Relaxed crystal structures

Ag3Zn4 (P63/m), relaxed in r2SCAN:
{"group": "P6_3/m", "cell": {"a": 7.436, "c": 4.491}, "sites": [["Ag", "6h", 0.461, 0.093, 0.25], ["Zn", "2c", "1/3", "2/3", 0.25], ["Zn", "6h", 0.0456, 0.8129, 0.25]]}

WIr6 (P63/m), relaxed in r2SCAN:
{"group": "P6_3/m", "cell": {"a": 7.283, "c": 4.388}, "sites": [["Ir", "6h", 0.4702, 0.0909, 0.25], ["W", "2c", "1/3", "2/3", 0.25], ["Ir", "6h", 0.0482, 0.8085, 0.25]]}

WOs3Ir3 (P63/m), relaxed in r2SCAN:
{"group": "P6_3/m", "cell": {"a": 7.283, "c": 4.354}, "sites": [["Ir", "6h", 0.4689, 0.0914, 0.25], ["W", "2c", "1/3", "2/3", 0.25], ["Os", "6h", 0.0484, 0.8133, 0.25]]}

Re3Pt4 (P63/m), relaxed in r2SCAN:
{"group": "P6_3/m", "cell": {"a": 7.401, "c": 4.408}, "sites": [["Pt", "6h", 0.4679, 0.0945, 0.25], ["Pt", "2c", "1/3", "2/3", 0.25], ["Re", "6h", 0.0499, 0.8228, 0.25]]}

Re3Pt4 (P63/m), relaxed in r2SCAN:
{"group": "P6_3/m", "cell": {"a": 7.341, "c": 4.466}, "sites": [["Re", "6h", 0.4846, 0.1006, 0.25], ["Pt", "2c", "1/3", "2/3", 0.25], ["Pt", "6h", 0.0412, 0.7988, 0.25]]}

ReOs3Ir3 (P63/m), relaxed in r2SCAN:
{"group": "P6_3/m", "cell": {"a": 7.259, "c": 4.338}, "sites": [["Ir", "6h", 0.4718, 0.0922, 0.25], ["Re", "2c", "1/3", "2/3", 0.25], ["Os", "6h", 0.0507, 0.8136, 0.25]]}

Cu4S3 (P63/m), relaxed in r2SCAN:
{"group": "P6_3/m", "cell": {"a": 9.031, "c": 3.79}, "sites": [["S", "6h", 0.1083, 0.706, 0.25], ["Cu", "2c", "1/3", "2/3", 0.25], ["Cu", "6h", 0.3608, -0.0422, 0.25]]}

Ag3CuS3 (P21/m), relaxed in r2SCAN:
{"group": "P2_1/m", "cell": {"a": 9.306, "b": 4.429, "c": 9.352, "beta": 118.79}, "sites": [["Ag", "2e", 0.0252, 0.25, 0.3448], ["Ag", "2e", 0.3749, 0.25, 0.9842], ["Ag", "2e", 0.589, 0.25, 0.6342], ["Cu", "2e", 0.7277, 0.25, 0.3598], ["S", "2e", 0.4601, 0.25, 0.2894], ["S", "2e", 0.7319, 0.25, 0.1279], ["S", "2e", 0.8597, 0.25, 0.623]]}

Ag3CuS3 (P63/m), no spin, relaxed in r2SCAN:
{"group": "P6_3/m", "cell": {"a": 10.297, "c": 3.934}, "sites": [["S", "6h", 0.1746, 0.749, 0.25], ["Cu", "2c", "1/3", "2/3", 0.25], ["Ag", "6h", 0.341, 0.0152, 0.25]]}

Cu4Se3 (P63/m), relaxed in r2SCAN:
{"group": "P6_3/m", "cell": {"a": 9.415, "c": 3.939}, "sites": [["Se", "6h", 0.1077, 0.7136, 0.25], ["Cu", "2c", "1/3", "2/3", 0.25], ["Cu", "6h", 0.3807, -0.0432, 0.25]]}

Cu4S3 (P63/m), relaxed in PBEsol:
{"group": "P6_3/m", "cell": {"a": 8.959, "c": 3.748}, "sites": [["S", "6h", 0.1086, 0.708, 0.25], ["Cu", "2c", "1/3", "2/3", 0.25], ["Cu", "6h", 0.3654, -0.0418, 0.25]]}

Cu4S3 (R-3m), relaxed in r2SCAN:
{"group": "R-3m", "cell": {"a": 3.796, "c": 53.428}, "sites": [["S", "6c", 0, 0, 0.0197], ["S", "6c", 0, 0, 0.4097], ["S", "6c", 0, 0, 0.1361], ["Cu", "6c", 0, 0, 0.3658], ["Cu", "6c", 0, 0, 0.7425], ["Cu", "6c", 0, 0, 0.4525], ["Cu", "6c", 0, 0, 0.8197]]}

Cu4S3 (P21212), relaxed in r2SCAN:
{"group": "P2_12_12", "cell": {"a": 6.194, "b": 6.193, "c": 11.729}, "sites": [["Cu", "2a", 0, 0, 0.4987], ["Cu", "2a", 0, 0, 0.8341], ["Cu", "4c", 0.1417, 0.6562, 0.0788], ["Cu", "4c", 0.1502, 0.6461, 0.4082], ["Cu", "4c", 0.1521, 0.6436, 0.7509], ["S", "4c", 0.2861, 0.7806, 0.245], ["S", "4c", 0.2839, 0.7747, 0.5834], ["S", "4c", 0.2761, 0.7925, 0.9158]]}
